Relaxed structures from a DFT study of the etch step *CoF + *F → CoF2(g) (the Co is an adatom, and takes F from the terrace) on Co(0001) with 4.8 F per nm² on its terrace

They can include metastable forms and reference structures, such as a clean host or a free molecule. Learned potentials proposed many of the starting structures, and made any amorphous part.

A slab (Co65F5, net moment 119.5 μB), relaxed in r2SCAN+rVV10 with the first 32 atoms held:
70
Lattice="9.8533 0 0 -4.9267 8.5332 0 0 0 22.5" pbc="T T F"
Co 0 1.422 6
Co 2.463 1.422 6
Co 4.927 1.422 6
Co 7.39 1.422 6
Co -1.232 3.555 6
Co 1.232 3.555 6
Co 3.695 3.555 6
Co 6.158 3.555 6
Co -2.463 5.689 6
Co 0 5.689 6
Co 2.463 5.689 6
Co 4.927 5.689 6
Co -3.695 7.822 6
Co -1.232 7.822 6
Co 1.232 7.822 6
Co 3.695 7.822 6
Co 1.232 0.711 8.001
Co 3.695 0.711 8.001
Co 6.158 0.711 8.001
Co 8.622 0.711 8.001
Co 0 2.844 8.001
Co 2.463 2.844 8.001
Co 4.927 2.844 8.001
Co 7.39 2.844 8.001
Co -1.232 4.978 8.001
Co 1.232 4.978 8.001
Co 3.695 4.978 8.001
Co 6.158 4.978 8.001
Co -2.463 7.111 8.001
Co 0 7.111 8.001
Co 2.463 7.111 8.001
Co 4.927 7.111 8.001
Co 2.468 1.421 10.049
Co 4.908 1.413 9.984
Co 1.194 3.574 10.005
Co 3.691 3.564 10.012
Co 6.178 3.581 10.014
Co 1.233 7.824 10.047
Co 3.69 7.827 10.004
Co 0.009 1.422 10.073
Co 7.382 1.434 10.071
Co -1.247 3.556 10.063
Co -2.486 5.718 10.077
Co -0.001 5.695 10.055
Co 2.449 5.691 10.088
Co 4.925 5.689 10.056
Co -3.698 7.829 10.1
Co -1.236 7.83 10.135
Co 6.097 0.723 11.908
Co 4.971 2.828 11.917
Co 2.38 2.897 11.91
Co -1.243 4.982 11.917
Co 1.274 0.725 12.001
Co 8.627 0.694 12.02
Co 3.694 4.934 11.957
Co 0.024 7.074 12.019
Co 2.476 7.129 12.033
Co 4.85 7.112 11.983
Co 3.703 0.77 12.109
Co -0.014 2.847 12.052
Co 7.377 2.842 12.077
Co 6.131 4.926 12.114
Co 1.238 4.966 12.139
Co -2.389 7.069 12.265
F 2.441 0.119 13.536
F 8.615 2.092 13.495
F 5.984 6.395 13.482
F 1.263 6.463 13.515
Co 3.702 3.383 13.726
F 3.712 3.357 15.457

A slab (Co65F5, net moment 119.3 μB), relaxed in r2SCAN+rVV10 with the first 32 atoms held:
70
Lattice="9.8533 0 0 -4.9267 8.5332 0 0 0 22.5" pbc="T T F"
Co 0 1.422 6
Co 2.463 1.422 6
Co 4.927 1.422 6
Co 7.39 1.422 6
Co -1.232 3.555 6
Co 1.232 3.555 6
Co 3.695 3.555 6
Co 6.158 3.555 6
Co -2.463 5.689 6
Co 0 5.689 6
Co 2.463 5.689 6
Co 4.927 5.689 6
Co -3.695 7.822 6
Co -1.232 7.822 6
Co 1.232 7.822 6
Co 3.695 7.822 6
Co 1.232 0.711 8.001
Co 3.695 0.711 8.001
Co 6.158 0.711 8.001
Co 8.622 0.711 8.001
Co 0 2.844 8.001
Co 2.463 2.844 8.001
Co 4.927 2.844 8.001
Co 7.39 2.844 8.001
Co -1.232 4.978 8.001
Co 1.232 4.978 8.001
Co 3.695 4.978 8.001
Co 6.158 4.978 8.001
Co -2.463 7.111 8.001
Co 0 7.111 8.001
Co 2.463 7.111 8.001
Co 4.927 7.111 8.001
Co -0.002 1.432 10.043
Co 4.92 1.399 10.007
Co 3.689 3.558 10.037
Co 6.171 3.559 10.03
Co 4.926 5.686 10.008
Co 2.474 1.421 10.077
Co 7.388 1.436 10.092
Co -1.231 3.566 10.083
Co 1.211 3.569 10.06
Co -2.458 5.694 10.078
Co -0.018 5.679 10.08
Co 2.436 5.698 10.051
Co -3.698 7.835 10.051
Co -1.232 7.824 10.096
Co 1.226 7.816 10.086
Co 3.686 7.826 10.063
Co 4.947 2.796 11.94
Co 4.94 7.067 11.918
Co 1.228 0.719 12.029
Co 8.647 0.674 12.02
Co 0.036 2.781 12.023
Co 2.445 2.88 11.966
Co 7.332 2.852 12.014
Co 3.696 5.003 11.973
Co 6.105 4.982 11.957
Co -2.509 7.125 12.014
Co 0.002 7.149 12.001
Co 6.154 0.711 12.053
Co 3.702 0.753 12.118
Co -1.292 5.016 12.11
Co 1.315 4.969 12.052
Co 2.503 7.132 12.05
F -1.251 3.437 13.425
F 0.076 5.789 13.434
F 7.406 0.032 13.498
F -2.478 8.491 13.5
Co 3.765 3.541 13.75
F 3.768 3.542 15.481

A slab (Co65F5, net moment 119.9 μB), relaxed in r2SCAN+rVV10 with the first 32 atoms held:
70
Lattice="9.8533 0 0 -4.9267 8.5332 0 0 0 22.5" pbc="T T F"
Co 0 1.422 6
Co 2.463 1.422 6
Co 4.927 1.422 6
Co 7.39 1.422 6
Co -1.232 3.555 6
Co 1.232 3.555 6
Co 3.695 3.555 6
Co 6.158 3.555 6
Co -2.463 5.689 6
Co 0 5.689 6
Co 2.463 5.689 6
Co 4.927 5.689 6
Co -3.695 7.822 6
Co -1.232 7.822 6
Co 1.232 7.822 6
Co 3.695 7.822 6
Co 1.232 0.711 8.001
Co 3.695 0.711 8.001
Co 6.158 0.711 8.001
Co 8.622 0.711 8.001
Co 0 2.844 8.001
Co 2.463 2.844 8.001
Co 4.927 2.844 8.001
Co 7.39 2.844 8.001
Co -1.232 4.978 8.001
Co 1.232 4.978 8.001
Co 3.695 4.978 8.001
Co 6.158 4.978 8.001
Co -2.463 7.111 8.001
Co 0 7.111 8.001
Co 2.463 7.111 8.001
Co 4.927 7.111 8.001
Co 2.461 1.402 9.985
Co -1.237 3.558 10.046
Co 1.206 3.575 9.987
Co 3.692 3.561 10.027
Co 6.171 3.553 10.014
Co -2.469 5.691 10.004
Co 4.925 5.71 10.015
Co -3.7 7.825 10.044
Co 0.003 1.43 10.11
Co 4.912 1.43 10.053
Co 7.394 1.416 10.104
Co 0.012 5.7 10.103
Co 2.457 5.682 10.055
Co -1.222 7.836 10.101
Co 1.217 7.819 10.086
Co 3.687 7.838 10.104
Co 2.393 2.809 11.906
Co -1.265 5.012 11.931
Co 6.149 4.977 11.945
Co -2.454 7.071 11.929
Co 1.266 0.697 12.01
Co 6.098 0.717 11.978
Co 7.38 2.847 12.032
Co 0.003 2.887 12.014
Co 4.959 2.891 11.954
Co 3.748 4.991 11.956
Co 2.435 7.063 11.98
Co 4.92 7.109 12.03
Co 3.667 0.765 12.106
Co 1.262 4.935 12.112
Co 8.511 0.652 12.301
Co -0.041 7.093 12.281
F 4.92 0.14 13.546
F -1.214 2.281 13.505
F 1.345 6.338 13.549
F -4.79 8.482 13.503
Co 3.571 3.489 13.724
F 3.519 3.453 15.453

A slab (Co64F3, net moment 116.3 μB), relaxed in r2SCAN+rVV10 with the first 32 atoms held:
67
Lattice="9.8533 0 0 -4.9267 8.5332 0 0 0 22.5" pbc="T T F"
Co 0 1.422 6
Co 2.463 1.422 6
Co 4.927 1.422 6
Co 7.39 1.422 6
Co -1.232 3.555 6
Co 1.232 3.555 6
Co 3.695 3.555 6
Co 6.158 3.555 6
Co -2.463 5.689 6
Co 0 5.689 6
Co 2.463 5.689 6
Co 4.927 5.689 6
Co -3.695 7.822 6
Co -1.232 7.822 6
Co 1.232 7.822 6
Co 3.695 7.822 6
Co 1.232 0.711 8.001
Co 3.695 0.711 8.001
Co 6.158 0.711 8.001
Co 8.622 0.711 8.001
Co 0 2.844 8.001
Co 2.463 2.844 8.001
Co 4.927 2.844 8.001
Co 7.39 2.844 8.001
Co -1.232 4.978 8.001
Co 1.232 4.978 8.001
Co 3.695 4.978 8.001
Co 6.158 4.978 8.001
Co -2.463 7.111 8.001
Co 0 7.111 8.001
Co 2.463 7.111 8.001
Co 4.927 7.111 8.001
Co 2.46 1.428 10.038
Co 4.934 1.419 10.041
Co 3.688 3.556 10.038
Co 6.162 3.557 10.043
Co 4.913 5.693 10.028
Co -3.705 7.833 10.028
Co -1.23 7.818 10.043
Co -0.019 1.44 10.056
Co 7.388 1.432 10.105
Co -1.231 3.571 10.094
Co 1.218 3.564 10.081
Co -2.458 5.686 10.074
Co -0.012 5.681 10.095
Co 2.439 5.699 10.055
Co 1.222 7.821 10.103
Co 3.685 7.829 10.083
Co 3.684 4.976 11.95
Co 6.116 4.996 11.949
Co -2.5 7.14 11.95
Co 1.228 0.723 11.951
Co 3.698 0.725 11.951
Co 0.033 2.791 12.044
Co 2.466 2.843 11.966
Co 4.917 2.836 11.952
Co 7.321 2.86 12.023
Co 1.295 4.976 12.043
Co 2.5 7.116 12.049
Co 4.97 7.087 11.953
Co -0.047 7.164 12.023
Co 6.155 0.715 12.075
Co 8.634 0.678 12.053
Co -1.294 5.015 12.128
F -1.267 3.437 13.452
F 0.088 5.78 13.452
F 2.466 8.528 13.519

A slab (Co64F3, net moment 116.1 μB), relaxed in r2SCAN+rVV10 with the first 32 atoms held:
67
Lattice="9.8533 0 0 -4.9267 8.5332 0 0 0 22.5" pbc="T T F"
Co 0 1.422 6
Co 2.463 1.422 6
Co 4.927 1.422 6
Co 7.39 1.422 6
Co -1.232 3.555 6
Co 1.232 3.555 6
Co 3.695 3.555 6
Co 6.158 3.555 6
Co -2.463 5.689 6
Co 0 5.689 6
Co 2.463 5.689 6
Co 4.927 5.689 6
Co -3.695 7.822 6
Co -1.232 7.822 6
Co 1.232 7.822 6
Co 3.695 7.822 6
Co 1.232 0.711 8.001
Co 3.695 0.711 8.001
Co 6.158 0.711 8.001
Co 8.622 0.711 8.001
Co 0 2.844 8.001
Co 2.463 2.844 8.001
Co 4.927 2.844 8.001
Co 7.39 2.844 8.001
Co -1.232 4.978 8.001
Co 1.232 4.978 8.001
Co 3.695 4.978 8.001
Co 6.158 4.978 8.001
Co -2.463 7.111 8.001
Co 0 7.111 8.001
Co 2.463 7.111 8.001
Co 4.927 7.111 8.001
Co 2.457 1.426 10.022
Co 4.921 1.425 10.022
Co 1.214 3.565 10.047
Co 3.689 3.559 10.022
Co 6.164 3.567 10.045
Co -1.238 7.812 10.044
Co 3.688 7.827 10.019
Co -0.007 1.424 10.083
Co 7.385 1.423 10.083
Co -1.237 3.55 10.067
Co -2.477 5.697 10.068
Co 0.002 5.697 10.068
Co 2.459 5.694 10.083
Co 4.919 5.694 10.082
Co -3.704 7.826 10.082
Co 1.228 7.826 10.082
Co 1.273 0.74 11.948
Co 3.69 0.697 11.943
Co 6.107 0.74 11.949
Co 2.444 2.855 11.944
Co 4.937 2.856 11.943
Co 3.689 4.926 11.948
Co -1.236 4.979 11.923
Co 2.488 7.13 12.049
Co 4.895 7.129 12.049
Co 8.618 0.682 12.05
Co 0 2.857 12.063
Co 7.379 2.859 12.06
Co 1.221 4.971 12.064
Co 6.16 4.971 12.06
Co -2.456 7.114 12.059
Co -0.016 7.114 12.06
F 8.616 2.106 13.501
F 1.253 6.424 13.501
F 6.132 6.42 13.5

A slab (Co64F3, net moment 116.2 μB), relaxed in r2SCAN+rVV10 with the first 32 atoms held:
67
Lattice="9.8533 0 0 -4.9267 8.5332 0 0 0 22.5" pbc="T T F"
Co 0 1.422 6
Co 2.463 1.422 6
Co 4.927 1.422 6
Co 7.39 1.422 6
Co -1.232 3.555 6
Co 1.232 3.555 6
Co 3.695 3.555 6
Co 6.158 3.555 6
Co -2.463 5.689 6
Co 0 5.689 6
Co 2.463 5.689 6
Co 4.927 5.689 6
Co -3.695 7.822 6
Co -1.232 7.822 6
Co 1.232 7.822 6
Co 3.695 7.822 6
Co 1.232 0.711 8.001
Co 3.695 0.711 8.001
Co 6.158 0.711 8.001
Co 8.622 0.711 8.001
Co 0 2.844 8.001
Co 2.463 2.844 8.001
Co 4.927 2.844 8.001
Co 7.39 2.844 8.001
Co -1.232 4.978 8.001
Co 1.232 4.978 8.001
Co 3.695 4.978 8.001
Co 6.158 4.978 8.001
Co -2.463 7.111 8.001
Co 0 7.111 8.001
Co 2.463 7.111 8.001
Co 4.927 7.111 8.001
Co 2.448 1.436 10.028
Co -1.251 3.554 10.019
Co -2.47 5.693 10.025
Co 0.006 5.685 10.048
Co 4.907 5.695 10.028
Co -1.239 7.826 10.025
Co 1.223 7.839 10.019
Co 0 1.422 10.069
Co 4.922 1.43 10.08
Co 7.394 1.42 10.099
Co 1.231 3.566 10.081
Co 3.7 3.552 10.087
Co 6.149 3.555 10.08
Co 2.453 5.684 10.081
Co -3.699 7.824 10.103
Co 3.695 7.822 10.069
Co 3.634 0.698 11.933
Co -0.058 2.877 11.93
Co 6.139 5.038 11.934
Co 2.406 7.145 11.929
Co 8.66 0.689 12.04
Co 2.456 2.827 12.045
Co -1.23 4.974 11.952
Co 3.707 4.993 12.044
Co -2.423 7.087 11.964
Co 0.004 7.111 11.952
Co 1.243 0.741 12.068
Co 6.147 0.698 12.057
Co 4.954 2.828 12.06
Co 7.396 2.861 12.056
Co 1.226 4.981 12.095
Co 4.906 7.087 12.07
F 6.17 2.126 13.518
F 2.499 4.246 13.51
F -4.902 8.519 13.514

A slab (Co65F5, net moment 118.6 μB), relaxed in r2SCAN+rVV10 with the first 32 atoms held:
70
Lattice="9.8533 0 0 -4.9267 8.5332 0 0 0 22.5" pbc="T T F"
Co 0 1.422 6
Co 2.463 1.422 6
Co 4.927 1.422 6
Co 7.39 1.422 6
Co -1.232 3.555 6
Co 1.232 3.555 6
Co 3.695 3.555 6
Co 6.158 3.555 6
Co -2.463 5.689 6
Co 0 5.689 6
Co 2.463 5.689 6
Co 4.927 5.689 6
Co -3.695 7.822 6
Co -1.232 7.822 6
Co 1.232 7.822 6
Co 3.695 7.822 6
Co 1.232 0.711 8.001
Co 3.695 0.711 8.001
Co 6.158 0.711 8.001
Co 8.622 0.711 8.001
Co 0 2.844 8.001
Co 2.463 2.844 8.001
Co 4.927 2.844 8.001
Co 7.39 2.844 8.001
Co -1.232 4.978 8.001
Co 1.232 4.978 8.001
Co 3.695 4.978 8.001
Co 6.158 4.978 8.001
Co -2.463 7.111 8.001
Co 0 7.111 8.001
Co 2.463 7.111 8.001
Co 4.927 7.111 8.001
Co 1.225 3.526 9.996
Co 6.151 3.56 10.019
Co -0.008 5.722 10.035
Co 2.485 5.676 10.026
Co 1.199 7.813 10.035
Co 3.717 7.843 9.995
Co -0.011 1.429 10.073
Co 2.47 1.423 10.055
Co 4.919 1.44 10.064
Co 7.385 1.421 10.073
Co -1.233 3.56 10.073
Co 3.687 3.581 10.125
Co -2.483 5.687 10.064
Co 4.9 5.683 10.125
Co -3.692 7.816 10.055
Co -1.228 7.82 10.093
Co 1.225 0.715 11.918
Co 6.154 0.673 11.926
Co 1.208 4.91 11.889
Co -1.201 5 11.926
Co 2.511 7.166 11.888
Co 3.684 0.715 12.036
Co 4.954 2.846 12.042
Co 7.358 2.863 12.032
Co 6.17 4.955 12.042
Co -2.472 7.12 12.036
Co 8.612 0.713 12.07
Co 2.426 2.836 12.061
Co -0.006 2.853 12.069
Co 3.648 5.004 12.124
Co -0.001 7.112 12.143
Co 4.915 7.147 12.062
F 3.701 2.164 13.487
F 8.587 2.154 13.505
F 6.136 6.38 13.488
Co 1.826 6.058 13.795
F 3.41 5.141 14.11
F 0.257 6.964 14.163

A slab (Co65F5, net moment 119.2 μB), relaxed in r2SCAN+rVV10 with the first 32 atoms held:
70
Lattice="9.8533 0 0 -4.9267 8.5332 0 0 0 22.5" pbc="T T F"
Co 0 1.422 6
Co 2.463 1.422 6
Co 4.927 1.422 6
Co 7.39 1.422 6
Co -1.232 3.555 6
Co 1.232 3.555 6
Co 3.695 3.555 6
Co 6.158 3.555 6
Co -2.463 5.689 6
Co 0 5.689 6
Co 2.463 5.689 6
Co 4.927 5.689 6
Co -3.695 7.822 6
Co -1.232 7.822 6
Co 1.232 7.822 6
Co 3.695 7.822 6
Co 1.232 0.711 8.001
Co 3.695 0.711 8.001
Co 6.158 0.711 8.001
Co 8.622 0.711 8.001
Co 0 2.844 8.001
Co 2.463 2.844 8.001
Co 4.927 2.844 8.001
Co 7.39 2.844 8.001
Co -1.232 4.978 8.001
Co 1.232 4.978 8.001
Co 3.695 4.978 8.001
Co 6.158 4.978 8.001
Co -2.463 7.111 8.001
Co 0 7.111 8.001
Co 2.463 7.111 8.001
Co 4.927 7.111 8.001
Co 2.464 1.4 9.977
Co 3.706 3.546 10.027
Co 2.439 5.684 10.025
Co 4.936 5.702 10.05
Co 3.7 7.833 10.013
Co -0.01 1.438 10.069
Co 7.373 1.414 10.076
Co 4.915 1.452 10.128
Co -1.245 3.546 10.061
Co 6.136 3.548 10.061
Co 1.203 3.589 10.068
Co -2.449 5.688 10.05
Co 0.034 5.703 10.067
Co -3.702 7.814 10.073
Co -1.241 7.816 10.088
Co 1.217 7.851 10.068
Co 1.26 0.717 11.918
Co 2.404 2.775 11.884
Co -1.164 5.002 11.914
Co 3.667 5.03 11.89
Co 2.496 7.115 11.907
Co 3.651 0.704 12.045
Co 8.615 0.682 12.036
Co 7.372 2.874 12.013
Co 6.193 4.975 11.999
Co 6.116 0.696 12.063
Co -0.025 2.814 12.086
Co 4.903 2.92 12.106
Co -2.511 7.073 12.051
Co -0.01 7.123 12.064
Co 4.897 7.139 12.072
Co 1.247 4.973 12.223
F 4.882 0.032 13.517
F 8.54 2.104 13.499
F 6.096 6.361 13.509
Co 2.977 3.902 13.826
F 4.561 3.04 14.136
F 1.44 4.79 14.264

A slab (Co65F5, net moment 118.8 μB), relaxed in r2SCAN+rVV10 with the first 32 atoms held:
70
Lattice="9.8533 0 0 -4.9267 8.5332 0 0 0 22.5" pbc="T T F"
Co 0 1.422 6
Co 2.463 1.422 6
Co 4.927 1.422 6
Co 7.39 1.422 6
Co -1.232 3.555 6
Co 1.232 3.555 6
Co 3.695 3.555 6
Co 6.158 3.555 6
Co -2.463 5.689 6
Co 0 5.689 6
Co 2.463 5.689 6
Co 4.927 5.689 6
Co -3.695 7.822 6
Co -1.232 7.822 6
Co 1.232 7.822 6
Co 3.695 7.822 6
Co 1.232 0.711 8.001
Co 3.695 0.711 8.001
Co 6.158 0.711 8.001
Co 8.622 0.711 8.001
Co 0 2.844 8.001
Co 2.463 2.844 8.001
Co 4.927 2.844 8.001
Co 7.39 2.844 8.001
Co -1.232 4.978 8.001
Co 1.232 4.978 8.001
Co 3.695 4.978 8.001
Co 6.158 4.978 8.001
Co -2.463 7.111 8.001
Co 0 7.111 8.001
Co 2.463 7.111 8.001
Co 4.927 7.111 8.001
Co -0.009 1.389 9.991
Co 1.251 3.543 10.032
Co -0.034 5.674 10.026
Co 2.472 5.711 10.005
Co 4.941 5.676 10.029
Co 4.925 1.426 10.052
Co 7.386 1.437 10.1
Co 2.445 1.45 10.131
Co 3.678 3.544 10.084
Co -1.256 3.585 10.068
Co 6.143 3.553 10.055
Co -2.456 5.689 10.113
Co -3.692 7.827 10.066
Co -1.246 7.841 10.055
Co 1.233 7.821 10.066
Co 3.686 7.825 10.082
Co -0.018 2.773 11.884
Co 1.254 5.025 11.903
Co 3.657 5.02 11.935
Co -0.014 7.075 11.914
Co 4.92 7.074 11.932
Co 3.709 0.699 12.032
Co 6.12 0.665 12.021
Co 4.881 2.808 12.016
Co 7.437 2.845 12.023
Co 6.147 5.025 12.027
Co -2.474 7.127 12.041
Co 1.183 0.71 12.071
Co 8.625 0.712 12.074
Co 2.462 2.898 12.136
Co -1.198 5.004 12.141
Co 2.459 7.12 12.084
F 6.156 3.538 13.408
F 2.451 0.043 13.492
F 7.364 0.053 13.516
Co 0.574 3.893 13.803
F 2.169 3.013 14.136
F -1.006 4.79 14.155
